Relaxed structures from a DFT study of Nb on Si's site in Si3N4 (P63/m)

They can include metastable forms and reference structures, such as a clean host or a free molecule. Learned potentials proposed many of the starting structures, and made any amorphous part.

A periodic cell (N96NbSi71, net moment 1 μB), relaxed in HSE06:
168
Lattice="0 -13.173 0 11.4082 -6.5865 0 -3.8027 6.5865 11.6245" pbc="T T T"
N 1.019 -2.155 0.639
N 8.627 -15.352 0.722
Si 5.395 -14.691 0.728
Si 10.026 -14.328 0.727
N 5.219 -12.966 0.727
N 1.374 -11.196 0.717
N 8.981 -11.204 0.729
Si -0.214 -10.5 0.723
Si 7.395 -10.498 0.728
N -0.006 -8.784 0.733
N 7.602 -8.782 0.721
Si 1.585 -8.112 0.737
Si 9.191 -8.106 0.71
Si 6.228 -7.735 0.742
N 1.41 -6.384 0.731
N 9.009 -6.381 0.715
N 5.173 -4.612 0.734
Si 3.589 -3.908 0.725
N 3.802 -2.192 0.723
Si 2.429 -1.141 0.698
N 4.823 -8.748 0.763
N 2.463 -13.336 2.134
Si 0.209 -2.671 2.064
N 10.385 -17.593 2.173
Si 7.815 -15.862 2.165
N 6.242 -15.138 2.174
N 10.003 -13.386 2.185
Si 5.185 -12.015 2.178
Si 9.818 -11.659 2.181
Si 2.225 -11.629 2.165
N 3.816 -10.963 2.189
N 6.588 -10.998 2.179
Si 4.02 -9.254 2.203
N 2.423 -8.585 2.181
N 10.029 -8.558 2.157
N 6.193 -6.791 2.195
Si 1.391 -5.437 2.182
Si 8.975 -5.434 2.169
Si 5.999 -5.07 2.188
N 0.005 -4.391 2.17
N 2.786 -4.408 2.178
N 7.59 -4.398 2.17
N 1.139 -2.137 3.373
N 8.629 -15.389 3.614
Si 5.429 -14.685 3.631
Si 10.018 -14.362 3.622
N 5.219 -12.964 3.632
N 1.376 -11.214 3.626
N 8.973 -11.222 3.631
Si -0.215 -10.519 3.629
Si 7.396 -10.498 3.63
N -0.002 -8.802 3.632
N 7.603 -8.786 3.62
Si 1.594 -8.144 3.633
Si 9.193 -8.099 3.625
Si 6.227 -7.744 3.643
N 1.47 -6.418 3.619
N 8.998 -6.376 3.617
N 5.151 -4.629 3.647
Si 3.582 -3.887 3.627
N 3.845 -2.184 3.632
Si 2.493 -1.119 3.578
N 4.819 -8.757 3.653
Si 5.19 -12.015 5.084
Si 2.206 -11.66 5.087
N 3.801 -10.988 5.089
N 6.588 -10.992 5.085
Si 4.015 -9.271 5.098
N 2.421 -8.589 5.093
N -1.479 -6.863 5.079
N 6.2 -6.796 5.094
Si 1.403 -5.525 5.09
Si 8.978 -5.448 5.085
Si -1.636 -5.144 5.083
Si 6.005 -5.075 5.09
N -0.021 -4.615 5.088
N 7.596 -4.404 5.082
N 2.688 -4.314 5.088
Nb 0.44 -2.715 5.086
Si 7.828 -2.695 5.074
N 6.262 -1.959 5.08
N -1.412 -1.904 5.085
N 2.373 -0.223 5.085
N -1.019 2.152 5.085
N 8.629 -15.389 6.533
N 5.218 -12.964 6.535
N 1.377 -11.213 6.547
N 8.973 -11.222 6.534
Si -0.215 -10.519 6.542
Si 7.396 -10.498 6.54
N 0 -8.802 6.542
N 4.819 -8.757 6.544
Si 9.193 -8.099 6.545
Si -1.389 -7.775 6.536
Si 6.227 -7.745 6.546
N 5.15 -4.63 6.532
Si 3.581 -3.887 6.548
N 3.844 -2.184 6.534
Si 5.427 -1.512 6.529
N 7.603 -8.786 6.556
Si 1.596 -8.145 6.554
N 1.471 -6.419 6.561
N 8.997 -6.376 6.553
Si 2.492 -1.119 6.591
N 1.139 -2.138 6.799
Si 5.185 -12.015 7.99
N 3.816 -10.963 7.992
N 6.588 -10.997 7.991
Si 4.023 -9.255 8
N 2.426 -8.583 8.008
N -1.401 -6.798 7.971
N 6.189 -6.793 7.997
Si 1.392 -5.438 7.998
Si -1.589 -5.072 7.983
Si 5.997 -5.072 7.991
N 0.006 -4.392 8.006
N 2.786 -4.408 7.998
N 7.588 -4.398 7.992
Si 7.813 -2.689 7.976
N -1.378 -1.972 8.013
N 6.239 -1.967 7.985
N 2.461 -0.162 8.035
Si -2.434 1.153 8
Si 2.226 1.545 8.008
N -1.024 2.166 7.998
Si 0.209 -2.671 8.109
Si 7.396 -10.499 9.442
N -0.002 -8.784 9.444
Si -1.378 -7.74 9.427
N -2.425 -4.616 9.435
N 5.171 -4.616 9.446
N 3.798 -2.192 9.44
Si 5.389 -1.517 9.431
N 5.218 0.208 9.439
Si -0.214 2.673 9.447
N -2.78 4.41 9.409
N 4.823 -8.753 9.45
N 7.602 -8.782 9.455
Si 1.59 -8.112 9.452
Si 6.226 -7.738 9.451
N 1.415 -6.384 9.45
Si 3.589 -3.907 9.451
N 1.018 -2.154 9.534
Si -2.217 -1.52 9.46
Si 2.427 -1.14 9.471
N -2.402 0.205 9.454
N 1.375 1.979 9.456
Si 7.81 -2.67 10.844
Si 5.183 -12.017 10.891
N 3.805 -10.973 10.894
N 6.588 -11 10.894
Si 4.014 -9.259 10.897
N 2.428 -8.558 10.903
N -1.399 -6.783 10.87
N 6.197 -6.788 10.902
Si 1.382 -5.43 10.901
Si -1.59 -5.06 10.889
Si 6.012 -5.064 10.898
N 0.002 -4.385 10.913
N 2.784 -4.41 10.902
N 7.603 -4.387 10.889
N -1.384 -1.974 10.915
N 6.222 -1.974 10.877
N 2.404 -0.193 10.922
Si -2.425 1.155 10.903
Si 2.213 1.528 10.909
N -1.021 2.173 10.9
Si 0.205 -2.668 10.954

A periodic cell (N96NbSi71, charge +1), relaxed in HSE06:
168
Lattice="0 -13.173 0 11.4082 -6.5865 0 -3.8027 6.5865 11.6245" pbc="T T T"
N 8.639 -15.364 0.72
Si 5.473 -14.708 0.723
Si 10.034 -14.335 0.716
Nb 2.493 -14.225 0.726
N 5.091 -12.996 0.724
N 1.383 -11.23 0.727
N 8.986 -11.202 0.719
Si -0.215 -10.507 0.725
Si 7.399 -10.508 0.723
N 0.006 -8.793 0.724
N 7.611 -8.795 0.729
N 4.827 -8.734 0.732
Si 1.591 -8.108 0.728
Si 9.199 -8.117 0.727
Si 6.245 -7.74 0.736
N 1.41 -6.384 0.728
N 9.031 -6.391 0.727
N 5.205 -4.69 0.733
Si 3.631 -4.015 0.73
N 3.926 -2.309 0.725
N 0.961 -2.2 0.727
N 10.399 -17.592 2.185
Si 7.843 -15.862 2.178
N 6.268 -15.125 2.186
N 9.997 -13.381 2.161
Si 5.168 -12.013 2.187
Si 9.813 -11.661 2.17
Si 2.213 -11.543 2.235
N 6.587 -11.024 2.166
N 3.815 -10.941 2.181
Si 4.026 -9.226 2.184
N 2.424 -8.562 2.181
N 10.03 -8.559 2.188
N 6.228 -6.804 2.195
Si 1.382 -5.442 2.184
Si 8.998 -5.444 2.183
Si 6.038 -5.088 2.194
N 0.002 -4.402 2.187
N 2.791 -4.424 2.181
N 7.62 -4.399 2.18
Si 0.183 -2.696 2.219
N 2.408 -13.27 2.37
N 8.637 -15.359 3.629
Si 5.403 -14.687 3.633
Si 10.024 -14.32 3.615
N 5.2 -12.965 3.631
N 8.98 -11.203 3.617
Si -0.231 -10.477 3.648
Si 7.393 -10.509 3.625
N -0.007 -8.768 3.627
N 7.607 -8.795 3.636
N 4.824 -8.749 3.639
Si 1.588 -8.108 3.638
Si 9.193 -8.111 3.644
Si 6.237 -7.746 3.646
N 1.412 -6.383 3.635
N 9.019 -6.387 3.639
N 5.184 -4.615 3.629
Si 3.598 -3.917 3.635
N 3.802 -2.19 3.626
N 1.368 -11.14 3.675
N 1.02 -2.171 3.65
Si 2.424 -1.153 3.738
Si 5.179 -12.016 5.088
Si 2.206 -11.634 5.117
N 3.8 -10.973 5.087
N 6.582 -11 5.076
Si 4.013 -9.256 5.087
N 2.428 -8.554 5.087
N -1.415 -6.782 5.056
N 6.202 -6.79 5.09
Si 1.382 -5.431 5.085
Si 8.983 -5.434 5.091
Si -1.594 -5.059 5.07
Si 6.014 -5.067 5.088
N 0.001 -4.389 5.086
N 2.785 -4.407 5.084
N 7.603 -4.393 5.082
Si 0.208 -2.675 5.108
Si 7.816 -2.68 5.075
N -1.375 -1.972 5.094
N 6.231 -1.969 5.08
N -1.027 2.18 5.096
N 2.382 -0.191 5.153
N 8.624 -15.351 6.522
N 5.209 -12.969 6.536
N 8.976 -11.188 6.515
Si -0.217 -10.492 6.547
Si 7.387 -10.492 6.527
N -0.005 -8.776 6.533
N 4.822 -8.76 6.537
N 7.603 -8.778 6.54
Si 1.59 -8.104 6.537
Si 9.195 -8.106 6.545
Si -1.387 -7.738 6.491
Si 6.224 -7.738 6.54
N 1.407 -6.379 6.536
N 9.017 -6.381 6.543
N 5.176 -4.612 6.537
Si 3.59 -3.911 6.541
N 3.799 -2.194 6.542
Si 5.392 -1.52 6.534
N 1.369 -11.191 6.564
N 1.02 -2.178 6.557
Si 2.419 -1.154 6.584
N -1.423 -6.777 7.923
Si 5.18 -12.02 7.988
N 3.801 -10.977 7.993
N 6.579 -10.994 7.98
Si 4.016 -9.263 7.986
N 2.429 -8.553 7.99
N 6.193 -6.786 7.989
Si 1.377 -5.429 7.985
Si 6.013 -5.063 7.987
Si -1.598 -5.048 7.961
N -0.003 -4.389 7.996
N 2.782 -4.415 7.992
N 7.606 -4.39 7.988
Si 0.208 -2.672 8.004
Si 7.813 -2.677 7.97
N -1.375 -1.968 7.996
N 6.23 -1.973 7.984
N 2.399 -0.2 8.021
Si -2.422 1.155 7.994
Si 2.211 1.524 8.008
N -1.021 2.182 8.002
Si -1.379 -7.739 9.338
Si 7.374 -10.476 9.427
N -0.001 -8.775 9.45
N 4.834 -8.77 9.435
N 7.599 -8.768 9.445
Si 1.601 -8.1 9.438
Si 6.222 -7.733 9.437
N 1.398 -6.378 9.441
N -2.435 -4.553 9.404
N 5.178 -4.62 9.443
Si 3.591 -3.925 9.445
N 3.804 -2.21 9.447
Si -2.215 -1.521 9.444
Si 5.39 -1.524 9.434
N -2.391 0.203 9.445
N 5.216 0.199 9.439
N -2.783 4.416 9.428
N 1.022 -2.165 9.451
Si 2.434 -1.161 9.457
N 1.381 1.975 9.464
Si -0.206 2.672 9.45
N -1.395 -6.683 10.707
Si -1.59 -4.957 10.843
Si 5.195 -12.03 10.895
N 3.817 -10.985 10.896
N 6.597 -11.005 10.891
Si 4.041 -9.275 10.886
N 2.466 -8.537 10.884
N 6.195 -6.795 10.895
Si 1.365 -5.427 10.887
Si 6.011 -5.075 10.892
N 0.012 -4.355 10.901
N 2.785 -4.438 10.904
N 7.607 -4.402 10.887
Si 7.788 -2.696 10.859
Si 0.223 -2.64 10.905
N -1.379 -1.976 10.901
N 6.227 -1.973 10.889
N 2.425 -0.217 10.904
Si -2.421 1.144 10.895
Si 2.236 1.499 10.898
N -1.013 2.163 10.904

A periodic cell (N96NbSi71, charge -4, net moment 1 μB), relaxed in HSE06:
168
Lattice="0 -13.173 0 11.4082 -6.5865 0 -3.8027 6.5865 11.6245" pbc="T T T"
N 5.25 -12.969 0.637
N 1.367 -10.998 0.65
N 8.624 -15.359 0.727
Si 5.442 -14.699 0.728
Si 9.991 -14.295 0.731
N 8.965 -11.192 0.732
Si -0.226 -10.436 0.711
N 7.616 -8.785 0.715
N -0.034 -8.722 0.73
N 4.819 -8.72 0.725
Si 1.582 -8.099 0.731
Si 9.211 -8.12 0.735
Si 6.246 -7.747 0.72
N 1.379 -6.374 0.722
N 9.036 -6.384 0.728
N 5.186 -4.739 0.726
Si 3.626 -3.951 0.747
N 3.972 -2.332 0.687
Si 7.355 -10.504 0.754
N 0.968 -2.159 0.754
Nb 2.628 -13.995 1.053
Si 2.223 -11.722 2.062
N 10.402 -17.577 2.168
Si 7.793 -15.845 2.192
N 6.252 -15.137 2.183
N 9.958 -13.369 2.187
Si 9.801 -11.637 2.191
N 6.527 -10.979 2.169
N 3.806 -10.942 2.205
Si 4.024 -9.271 2.182
N 10.022 -8.568 2.199
N 2.441 -8.517 2.175
N 6.252 -6.82 2.182
Si 1.36 -5.434 2.187
Si 9.006 -5.431 2.181
Si 6.034 -5.106 2.179
N 2.801 -4.488 2.19
N -0.017 -4.401 2.198
N 7.617 -4.403 2.178
Si 0.244 -2.654 2.205
Si 5.043 -12.193 2.288
N 3.958 -13.568 2.628
Si 5.215 -14.554 3.534
Si 2.502 -1.203 3.489
N 8.628 -15.374 3.637
Si 10.011 -14.343 3.624
N 1.409 -11.175 3.608
N 8.95 -11.207 3.643
Si -0.169 -10.514 3.62
Si 7.346 -10.515 3.618
N -0.004 -8.786 3.623
N 7.61 -8.787 3.643
N 4.814 -8.726 3.641
Si 1.592 -8.121 3.629
Si 9.197 -8.119 3.643
Si 6.239 -7.751 3.642
N 1.368 -6.401 3.639
N 9.031 -6.382 3.637
N 5.182 -4.724 3.628
Si 3.598 -4.005 3.667
N 0.995 -2.259 3.696
N 5.786 -12.882 3.808
N 3.802 -2.379 3.86
Si 2.244 -11.698 5.032
Si 5.305 -11.996 5.131
N 3.845 -11.009 5.097
Si 4.027 -9.29 5.081
N 2.436 -8.566 5.088
N -1.434 -6.808 5.072
N 6.225 -6.798 5.102
Si 1.345 -5.467 5.099
Si 8.996 -5.416 5.078
Si -1.625 -5.081 5.086
Si 6.026 -5.07 5.085
N 2.781 -4.529 5.12
N -0.034 -4.43 5.13
N 7.612 -4.391 5.082
Si 0.197 -2.708 5.101
Si 7.755 -2.652 5.076
N -1.39 -1.976 5.112
N 6.183 -2.008 5.077
N 2.381 -0.238 5.055
N -0.998 2.165 5.075
N 6.573 -10.821 5.152
N 8.613 -15.364 6.53
N 1.398 -11.207 6.514
N 8.965 -11.194 6.539
Si -0.189 -10.514 6.525
N -0.005 -8.796 6.523
N 4.815 -8.745 6.545
Si 1.587 -8.126 6.538
Si -1.397 -7.757 6.519
N 9.034 -6.355 6.54
N 5.175 -4.623 6.536
Si 3.583 -3.912 6.526
Si 5.396 -1.531 6.511
Si 2.413 -1.161 6.493
N 5.258 -12.962 6.581
Si 7.41 -10.436 6.57
N 7.624 -8.73 6.607
Si 9.212 -8.076 6.554
Si 6.222 -7.729 6.553
N 1.374 -6.411 6.553
N 1.013 -2.199 6.552
N 3.791 -2.199 6.593
N -1.436 -6.792 7.94
Si 5.198 -12.009 8.006
N 3.808 -10.975 8.004
N 6.578 -10.953 8.007
Si 4.014 -9.259 7.993
N 2.426 -8.561 7.991
N 6.176 -6.774 8.001
Si 1.374 -5.435 7.986
Si -1.603 -5.065 7.988
Si 6.01 -5.048 7.99
N -0.005 -4.391 7.994
N 2.783 -4.419 7.989
N 7.604 -4.39 7.984
Si 0.213 -2.676 8.001
Si 7.811 -2.67 7.992
N 6.226 -1.977 7.992
N -1.36 -1.937 8.004
N 2.388 -0.205 7.971
Si -2.414 1.175 7.993
Si 2.214 1.518 7.974
N -1 2.175 7.991
Si 7.394 -10.456 9.448
N -0.008 -8.76 9.424
N 4.836 -8.764 9.438
Si -1.413 -7.712 9.428
N 1.417 -6.369 9.428
N 5.178 -4.596 9.442
N -2.421 -4.504 9.398
Si 3.588 -3.899 9.44
N 1.023 -2.158 9.444
N 3.808 -2.188 9.434
Si 5.402 -1.521 9.441
Si 2.433 -1.152 9.421
N -2.407 0.224 9.441
N 1.381 1.971 9.439
N -2.784 4.388 9.435
N 7.599 -8.739 9.47
Si 1.588 -8.095 9.45
Si 6.214 -7.715 9.455
Si -2.209 -1.498 9.452
N 5.231 0.211 9.454
Si -0.207 2.696 9.459
N -1.52 -6.674 10.714
Si 5.195 -12.016 10.904
N 3.809 -10.985 10.896
N 6.568 -10.961 10.888
Si 4.022 -9.267 10.892
N 2.471 -8.546 10.863
N 6.156 -6.762 10.9
Si 1.382 -5.407 10.884
Si -1.602 -5.012 10.876
Si 6.01 -5.03 10.907
N 2.784 -4.379 10.882
N 7.604 -4.375 10.893
N 0.01 -4.348 10.876
Si 0.216 -2.649 10.905
N 6.224 -1.972 10.891
N -1.363 -1.92 10.898
N 2.429 -0.217 10.876
Si -2.428 1.172 10.904
Si 2.219 1.501 10.892
N -1.002 2.146 10.899
Si -3.568 3.947 10.939

A periodic cell (N96NbSi71, charge -3), relaxed in HSE06:
168
Lattice="0 -13.173 0 11.4082 -6.5865 0 -3.8027 6.5865 11.6245" pbc="T T T"
Nb 2.825 -13.993 0.48
N 8.637 -15.373 0.722
Si 10.015 -14.314 0.718
N 8.99 -11.189 0.734
Si -0.224 -10.471 0.73
Si 7.367 -10.515 0.677
N -0.011 -8.754 0.726
N 4.821 -8.728 0.718
Si 1.594 -8.103 0.722
Si 9.221 -8.126 0.72
Si 6.252 -7.754 0.723
N 1.388 -6.382 0.734
N 9.045 -6.387 0.721
N 5.184 -4.757 0.73
Si 3.619 -3.993 0.74
N 1.046 -2.234 0.696
Si 5.487 -14.744 0.756
N 1.343 -11.134 0.756
N 7.627 -8.779 0.751
N 4.032 -2.382 0.789
N 5.213 -13.037 0.887
Si 0.268 -2.662 2.123
N 10.374 -17.562 2.189
Si 7.854 -15.879 2.188
N 6.312 -15.144 2.233
N 9.977 -13.371 2.172
Si 5.208 -11.992 2.228
Si 2.249 -11.641 2.154
Si 9.825 -11.633 2.173
N 6.606 -10.978 2.195
N 3.838 -10.939 2.185
Si 4.027 -9.239 2.168
N 10.057 -8.56 2.18
N 2.437 -8.534 2.182
N 6.232 -6.817 2.196
Si 1.373 -5.435 2.189
Si 9.005 -5.446 2.173
Si 6.028 -5.103 2.182
N 2.804 -4.467 2.199
N 0.007 -4.395 2.203
N 7.617 -4.417 2.175
N 2.408 -13.294 2.363
N 8.658 -15.379 3.636
Si 5.406 -14.685 3.637
Si 10.03 -14.323 3.615
N 8.989 -11.196 3.634
N 1.393 -11.138 3.64
Si -0.198 -10.489 3.632
Si 7.407 -10.495 3.632
N 0 -8.77 3.628
N 4.82 -8.744 3.642
Si 1.594 -8.107 3.636
Si 9.221 -8.118 3.622
Si 6.242 -7.753 3.644
N 1.399 -6.387 3.646
N 9.035 -6.389 3.629
N 5.184 -4.628 3.628
Si 3.596 -3.907 3.632
N 1.033 -2.205 3.639
N 5.246 -12.957 3.678
N 7.624 -8.782 3.659
N 3.815 -2.193 3.658
Si 2.412 -1.151 3.663
Si 5.189 -12.01 5.106
Si 2.204 -11.653 5.075
N 3.802 -10.976 5.098
N 6.585 -10.979 5.091
Si 4.004 -9.261 5.085
N 2.423 -8.549 5.097
N -1.429 -6.791 5.058
N 6.198 -6.796 5.094
Si 1.384 -5.434 5.096
Si 8.993 -5.436 5.076
Si -1.591 -5.061 5.083
Si 6.008 -5.072 5.084
N 0.001 -4.4 5.094
N 2.787 -4.412 5.088
N 7.603 -4.405 5.062
Si 0.221 -2.686 5.078
Si 7.816 -2.69 5.068
N -1.366 -1.975 5.086
N 6.237 -1.975 5.092
N 2.375 -0.203 5.129
N -1.015 2.173 5.084
N 8.621 -15.386 6.513
N 1.371 -11.194 6.542
N 8.977 -11.178 6.52
Si -0.216 -10.499 6.543
Si 7.394 -10.49 6.54
N -0.015 -8.779 6.536
N 4.8 -8.757 6.544
N 7.6 -8.773 6.546
Si 9.201 -8.111 6.534
Si -1.405 -7.745 6.499
Si 6.211 -7.747 6.545
N 1.413 -6.375 6.547
N 9.021 -6.387 6.525
N 5.163 -4.62 6.527
N 1.016 -2.18 6.541
N 3.796 -2.188 6.537
Si 5.387 -1.52 6.536
N 5.218 -12.964 6.552
Si 1.579 -8.096 6.554
Si 3.578 -3.906 6.553
Si 2.411 -1.15 6.558
N -1.48 -6.778 7.903
N 7.577 -4.444 7.927
Si 7.784 -2.74 7.948
Si 5.18 -12.013 8.001
N 3.791 -10.976 7.998
N 6.571 -10.98 7.986
Si 3.983 -9.257 7.998
N 2.387 -8.571 8.013
N 6.158 -6.801 7.988
Si 1.384 -5.42 8.022
Si 5.981 -5.079 7.988
Si -1.612 -5.037 7.998
N -0.005 -4.389 7.968
N 2.781 -4.4 7.997
Si 0.208 -2.679 7.994
N -1.372 -1.952 7.984
N 6.224 -1.985 7.973
N 2.393 -0.192 8.001
Si -2.43 1.14 7.985
Si 2.195 1.529 7.999
N -1.021 2.159 7.991
Si -1.567 -7.733 9.345
Si 7.399 -10.47 9.435
N 4.822 -8.776 9.433
N 7.584 -8.75 9.447
Si 6.203 -7.732 9.446
N 1.37 -6.388 9.419
N 5.169 -4.615 9.432
N -2.413 -4.459 9.402
N 3.808 -2.2 9.416
N 1.014 -2.137 9.425
Si -2.215 -1.529 9.447
Si 5.395 -1.54 9.439
Si 2.44 -1.167 9.439
N -2.411 0.199 9.436
N 5.226 0.2 9.44
N -2.801 4.239 9.366
N -0.101 -8.745 9.489
Si 1.523 -8.089 9.478
Si 3.546 -3.937 9.513
N 1.359 1.992 9.455
Si -0.251 2.694 9.466
N -2.113 -6.735 10.556
N -0.074 -4.334 10.817
Si 5.203 -12.025 10.894
N 3.808 -10.993 10.892
N 6.58 -10.973 10.891
Si 4.022 -9.276 10.887
N 2.467 -8.545 10.881
N 6.156 -6.788 10.894
Si -1.636 -5.119 10.929
Si 5.994 -5.054 10.892
N 2.772 -4.392 10.916
N 7.59 -4.416 10.874
Si 0.227 -2.678 10.878
N 6.235 -1.985 10.88
N -1.36 -1.925 10.898
N 2.432 -0.222 10.885
Si -2.443 1.146 10.898
Si 2.217 1.493 10.893
N -1.011 2.12 10.908
Si -3.564 3.904 10.909
Si 0.721 -5.849 10.994

A periodic cell (N96NbSi71, charge -2, net moment 1 μB), relaxed in HSE06:
168
Lattice="0 -13.173 0 11.4082 -6.5865 0 -3.8027 6.5865 11.6245" pbc="T T T"
N 1.007 -2.151 0.624
N 8.628 -15.355 0.72
Si 5.389 -14.69 0.732
Si 10.026 -14.328 0.733
N 5.232 -12.964 0.726
N 1.377 -11.208 0.73
N 8.974 -11.209 0.728
Si -0.205 -10.506 0.732
Si 7.388 -10.499 0.725
N -0.007 -8.785 0.743
N 7.58 -8.785 0.696
Si 1.582 -8.106 0.744
Si 9.168 -8.113 0.701
Si 6.217 -7.733 0.718
N 1.406 -6.378 0.734
N 9.007 -6.384 0.712
N 5.177 -4.615 0.725
Si 3.592 -3.905 0.727
N 3.802 -2.195 0.719
N 4.809 -8.739 0.764
Si 2.42 -1.139 0.754
N 9.97 -8.593 2.131
Si 0.174 -2.634 2.063
N 10.389 -17.597 2.178
Si 7.816 -15.867 2.164
N 6.25 -15.136 2.171
N 9.999 -13.384 2.188
N 2.513 -13.346 2.176
Si 5.182 -12.016 2.182
Si 2.239 -11.665 2.183
Si 9.822 -11.648 2.188
N 3.821 -10.956 2.196
N 6.583 -10.989 2.176
Si 4.019 -9.251 2.206
N 2.421 -8.584 2.181
N 6.205 -6.79 2.177
Si 1.388 -5.421 2.19
Si 8.982 -5.446 2.175
Si 6.004 -5.073 2.181
N 0.004 -4.379 2.162
N 2.795 -4.409 2.179
N 7.597 -4.403 2.165
N 1.029 -1.982 3.288
N 8.631 -15.401 3.61
Si 5.421 -14.682 3.63
Si 10.009 -14.358 3.629
N 5.254 -12.956 3.636
N 1.393 -11.172 3.626
N 8.961 -11.236 3.631
Si -0.205 -10.515 3.633
Si 7.399 -10.493 3.63
N -0.006 -8.794 3.638
N 7.61 -8.785 3.616
N 4.821 -8.722 3.646
Si 1.595 -8.142 3.632
Si 6.25 -7.739 3.632
N 1.49 -6.424 3.608
N 9.011 -6.389 3.619
N 5.162 -4.639 3.64
Si 3.589 -3.88 3.633
N 3.861 -2.193 3.619
Si 9.233 -8.129 3.653
Si 2.427 -1.196 3.719
Si 5.193 -12.005 5.084
Si 2.242 -11.596 5.087
N 6.592 -10.979 5.087
N 3.838 -10.931 5.09
Si 4.033 -9.23 5.098
N 2.424 -8.579 5.095
N -1.526 -6.874 5.084
N 6.218 -6.796 5.09
Si 1.404 -5.537 5.09
Si 8.993 -5.462 5.085
Si -1.631 -5.14 5.087
Si 6.014 -5.077 5.086
N -0.024 -4.701 5.091
N 7.608 -4.41 5.081
N 2.707 -4.343 5.085
Nb 0.626 -2.807 5.084
Si 7.828 -2.699 5.075
N -1.38 -1.952 5.085
N 6.269 -1.959 5.079
N 2.477 -0.102 5.084
N -1.011 2.155 5.087
Si 2.425 -1.197 6.449
N 8.632 -15.401 6.537
N 5.253 -12.955 6.532
N 1.394 -11.17 6.547
N 8.962 -11.237 6.544
Si -0.205 -10.515 6.542
Si 7.4 -10.493 6.543
N -0.004 -8.795 6.544
Si 9.234 -8.129 6.517
Si -1.398 -7.772 6.541
Si 6.25 -7.74 6.548
N 5.16 -4.64 6.531
Si 3.587 -3.88 6.537
N 3.859 -2.193 6.543
Si 5.419 -1.509 6.527
N 7.611 -8.785 6.559
N 4.822 -8.723 6.553
Si 1.597 -8.143 6.559
N 1.492 -6.425 6.573
N 9.01 -6.388 6.552
N 1.032 -1.99 6.883
Si 5.184 -12.016 7.986
N 3.823 -10.956 7.987
N 6.584 -10.987 7.998
Si 4.022 -9.252 7.997
N 2.427 -8.583 8.013
N -1.402 -6.8 7.982
N 6.202 -6.791 8.004
Si 1.388 -5.425 7.991
Si -1.584 -5.066 7.987
Si 6.001 -5.072 7.99
N 0.005 -4.383 8.018
N 2.792 -4.41 7.991
N 7.594 -4.403 7.993
Si 7.813 -2.692 7.977
N -1.437 -2.006 8.038
N 6.245 -1.965 7.984
N 2.507 -0.171 7.989
Si -2.428 1.142 7.995
Si 2.239 1.51 7.99
N -1.018 2.161 7.996
Si 0.174 -2.638 8.109
Si 7.395 -10.503 9.448
N 0 -8.787 9.444
Si -1.378 -7.741 9.443
N 1.413 -6.381 9.449
N -2.431 -4.627 9.447
N 5.17 -4.618 9.445
Si 3.585 -3.901 9.442
N 3.794 -2.193 9.435
Si 5.38 -1.518 9.422
Si 2.413 -1.137 9.411
N 5.23 0.21 9.439
N 1.382 1.972 9.443
Si -0.204 2.667 9.444
N -2.779 4.408 9.408
N 7.583 -8.785 9.48
N 4.813 -8.745 9.453
Si 1.59 -8.108 9.452
Si 6.219 -7.737 9.456
N 1.003 -2.151 9.549
Si -2.238 -1.524 9.466
N -2.406 0.205 9.458
Si 7.805 -2.664 10.844
Si 5.184 -12.019 10.891
N 3.805 -10.973 10.89
N 6.589 -11.001 10.903
Si 4.01 -9.26 10.897
N 2.426 -8.556 10.904
N -1.395 -6.792 10.891
N 6.193 -6.787 10.908
Si 1.378 -5.429 10.901
Si -1.591 -5.074 10.902
Si 6.009 -5.06 10.899
N -0.003 -4.387 10.924
N 2.783 -4.414 10.895
N 7.6 -4.386 10.883
N -1.398 -1.977 10.922
N 6.209 -1.979 10.869
N 2.402 -0.198 10.896
Si -2.426 1.159 10.904
Si 2.213 1.518 10.894
N -1.015 2.168 10.897
Si 0.196 -2.665 10.955
